Relaxed point defects in FeIrAl2 (I4/mmm)

Each is one defect in a periodic cell, named by the atoms that it adds and removes. Nearby atoms may have rearranged, and its site needn't be the most stable one. Unless it was free, the lattice is the bulk crystal's, which may come from another functional.

One Fe vacancy (Al32Fe15Ir16, net moment 1.9 μB), relaxed in r2SCAN:
63
Lattice="-8.0868 0 6.3949 0 -8.0868 6.3949 8.0868 0 6.3949" pbc="T T T"
Ir 0 -4.043 3.197
Ir -4.043 0 3.197
Ir 0 0 3.168
Ir 4.043 0 3.197
Al -2.013 -4.027 4.781
Al 2.013 -4.027 4.781
Al -4.027 -2.013 4.781
Al 0 -2.018 4.785
Al 4.027 -2.013 4.781
Al -2.018 0 4.785
Al 2.018 0 4.785
Al 0 -6.094 4.882
Al -6.094 0 4.882
Al 6.094 0 4.882
Ir -2.068 -6.019 6.395
Ir 2.068 -6.019 6.395
Fe -4.043 -4.043 6.395
Fe 0 -4.033 6.395
Fe 4.043 -4.043 6.395
Ir -6.019 -2.068 6.395
Ir 6.019 -2.068 6.395
Ir -2.016 -2.016 6.395
Ir 2.016 -2.016 6.395
Fe -4.033 0 6.395
Fe 0 0 6.395
Fe 4.033 0 6.395
Al 0 -6.094 7.908
Al -6.094 0 7.908
Al 6.094 0 7.908
Al -2.013 -4.027 8.009
Al 2.013 -4.027 8.009
Al -4.027 -2.013 8.009
Al 0 -2.018 8.004
Al 4.027 -2.013 8.009
Al -2.018 0 8.004
Al 2.018 0 8.004
Fe -6.084 -6.084 9.625
Fe -2.003 -6.084 9.56
Fe 2.003 -6.084 9.56
Fe 6.084 -6.084 9.625
Ir -4.043 -4.043 9.592
Ir 0 -4.043 9.592
Ir 4.043 -4.043 9.592
Fe -6.084 -2.003 9.56
Fe -2.003 -2.003 9.625
Fe 2.003 -2.003 9.625
Fe 6.084 -2.003 9.56
Ir 0 0 9.622
Al -4.027 -6.074 11.176
Al 0 -6.069 11.18
Al 4.027 -6.074 11.176
Al -2.013 -4.06 11.176
Al 2.013 -4.06 11.176
Al 0 -1.993 11.277
Ir -2.016 -6.07 12.79
Ir 2.016 -6.07 12.79
Fe 0 -4.054 12.79
Al 0 -1.993 14.302
Al -4.027 -6.074 14.404
Al 0 -6.069 14.399
Al 4.027 -6.074 14.404
Al -2.013 -4.06 14.404
Al 2.013 -4.06 14.404
